Relaxed structures from a DFT study of the etch step (*N)Si(OH)3 + H2O(g) → *NH + Si(OH)4(g) (H2O breaking the last Si-N back bond; once the site has reacted with 2 H2O) on amorphous Si3N4 with 4.3 NH2 and 4.3 NH per nm²

They can include metastable forms, forms that only their symmetry keeps from distorting, and reference structures, such as a clean host or a free molecule. Many lattices were held, and may come from another functional. Learned potentials proposed many of the starting structures, and made any amorphous part.

A slab (29 H, 45 N and 30 Si atoms), relaxed in r2SCAN+rVV10 with the first 39 atoms held:
104
Lattice="10.7284 0 0 0.5929 10.8538 0 0 0 25" pbc="T T F"
H 2.188 4.547 6
H 5.754 2.33 6.18
H 10.494 4.261 6.169
H 3.997 7.335 6.398
H 6.981 8.052 6.418
H 3.483 2.948 6.589
H 6.258 10.457 6.727
H 5.228 4.859 6.786
Si 1.007 4.577 6.898
H 1.956 8.568 7.009
H 10.335 1.802 7.179
N 3.734 6.919 7.282
Si 5.192 1.868 7.478
N 3.711 2.662 7.536
N 8.811 6.255 7.483
H 2.967 10.382 7.474
N 5.474 0.144 7.553
H 8.732 0.884 7.606
H 11.187 8.916 7.608
N 0.959 6.191 7.706
Si 7.428 7.49 7.714
N 8.138 0.096 7.828
Si 4.791 5.75 7.882
Si 2.231 7.385 7.867
N 10.335 8.554 8.019
N 1.193 3.546 8.275
Si 10.277 6.88 8.401
N 3.258 10.443 8.433
Si 10.619 2.415 8.501
N 6.178 6.616 8.522
Si 6.697 0.455 8.707
N 6.376 2.136 8.839
Si 2.889 3.427 8.774
Si 9.291 9.658 8.783
Si 8.696 4.95 8.914
N 7.897 8.588 8.904
N 9.094 3.269 8.985
N 3.942 4.813 9.137
N 2.371 7.853 9.543
Si 2.249 0.795 9.628
N 0.524 1.132 9.573
Si 3.488 9.263 9.629
Si 7.491 3.022 9.841
N 9.817 5.955 9.784
N 7.278 4.733 9.9
N 3.021 2.284 10.037
N 4.978 8.618 10.004
Si 6.642 8.909 10.045
Si 6.44 6.198 10.215
N 7.1 10.526 10.344
N 9.643 10.489 10.324
Si 3.923 5.112 10.817
N 3.405 10.552 10.815
Si 10.521 0.234 10.911
H 0.276 3.668 11.027
Si 1.937 7.136 11.075
N 7.07 7.577 11.088
N 2.297 5.447 11.153
N 5.044 6.271 11.257
N 7.718 2.403 11.454
Si 10.05 5.714 11.452
Si 8.416 10.32 11.52
Si 4.695 7.929 11.615
N 0.961 9.648 11.639
Si 3.597 2.431 11.679
N 4.519 3.811 11.675
N 10.328 4.015 11.705
N 11.103 7.041 11.767
H 2.027 5.179 12.097
N 4.712 1.238 12.226
N 3.033 7.978 12.152
N 10.45 1.311 12.282
Si 9.339 2.689 12.286
Si 4.354 10.672 12.275
Si 10.621 8.547 12.449
N 8.949 8.853 12.402
Si 6.399 1.728 12.538
H 5.046 4.019 12.515
Si 7.926 7.483 12.548
H 1.687 3.337 12.575
N 8.772 6.018 12.551
N 5.275 9.256 12.578
N 2.263 2.521 12.779
N 7.36 0.363 12.91
Si 2.133 9.308 12.878
H 8.548 5.277 13.209
Si 1.216 1.273 13.314
N 2.941 10.744 13.361
H 5.751 9.092 13.46
H 7.839 10.64 13.732
N 6.15 2.829 13.828
N 8.969 3.181 13.91
N 0.843 8.756 13.906
N 7.004 7.582 14.022
H 6.864 3.445 14.184
H 6.348 6.825 14.185
H 8.488 2.459 14.437
H 5.328 2.748 14.406
H 9.848 3.332 14.403
H 0.949 8.03 14.602
H 7.586 7.672 14.848
N 0.624 1.604 14.898
H 10.556 1.036 15.162
H 1.33 1.518 15.62
